Relaxed crystal structures

Ti2MnAl (F-43m), relaxed in PBEsol:
{"group": "F-43m", "cell": {"a": 6.14}, "sites": [["Ti", "4a", 0, 0, 0], ["Ti", "4c", 0.25, 0.25, 0.25], ["Mn", "4b", 0.5, 0.5, 0.5], ["Al", "4d", 0.75, 0.75, 0.75]]}

KTlTi2S4 (R-3m), relaxed in r2SCAN:
{"group": "R-3m", "cell": {"a": 3.571, "c": 46.047}, "sites": [["K", "3a", 0, 0, 0], ["Tl", "3b", 0, 0, 0.5], ["Ti", "6c", 0, 0, 0.2533], ["S", "6c", 0, 0, 0.1099], ["S", "6c", 0, 0, 0.3828]]}

Ti2MnGa (P4/mmm), relaxed in r2SCAN:
{"group": "P4/mmm", "cell": {"a": 3.064, "c": 6.057}, "sites": [["Mn", "1a", 0, 0, 0], ["Ga", "1b", 0, 0, 0.5], ["Ti", "2h", 0.5, 0.5, 0.2301]]}

TiCrGeC (P63mc), relaxed in r2SCAN:
{"group": "P6_3mc", "cell": {"a": 3.048, "c": 12.561}, "sites": [["C", "2a", 0, 0, 0], ["Ti", "2b", "1/3", "2/3", 0.0953], ["Cr", "2b", "1/3", "2/3", 0.4221], ["Ge", "2b", "1/3", "2/3", 0.7614]]}

CaTiS2 (R-3m), relaxed in PBEsol:
{"group": "R-3m", "cell": {"a": 3.64, "c": 18.511}, "sites": [["Ca", "3a", 0, 0, 0], ["Ti", "3b", 0, 0, 0.5], ["S", "6c", 0, 0, 0.2401]]}

NaTi2Se3 (P-3m1), relaxed in r2SCAN:
{"group": "P-3m1", "cell": {"a": 3.795, "c": 9.927}, "sites": [["Na", "1a", 0, 0, 0], ["Se", "2d", "1/3", "2/3", 0.1979], ["Ti", "2d", "1/3", "2/3", 0.6574], ["Se", "1b", 0, 0, 0.5]]}

NaTi2Se2S (P-3m1), relaxed in r2SCAN:
{"group": "P-3m1", "cell": {"a": 3.675, "c": 9.713}, "sites": [["Na", "1a", 0, 0, 0], ["Se", "2d", "1/3", "2/3", 0.2077], ["Ti", "2d", "1/3", "2/3", 0.6316], ["S", "1b", 0, 0, 0.5]]}

NaTi2Te2Se (R-3m), relaxed in r2SCAN:
{"group": "R-3m", "cell": {"a": 3.946, "c": 31.385}, "sites": [["Na", "3a", 0, 0, 0], ["Ti", "6c", 0, 0, 0.1245], ["Te", "6c", 0, 0, 0.2631], ["Se", "3b", 0, 0, 0.5]]}

LiTi2Se3 (R-3m), relaxed in r2SCAN:
{"group": "R-3m", "cell": {"a": 3.719, "c": 28.486}, "sites": [["Li", "3a", 0, 0, 0], ["Ti", "6c", 0, 0, 0.1116], ["Se", "6c", 0, 0, 0.274], ["Se", "3b", 0, 0, 0.5]]}
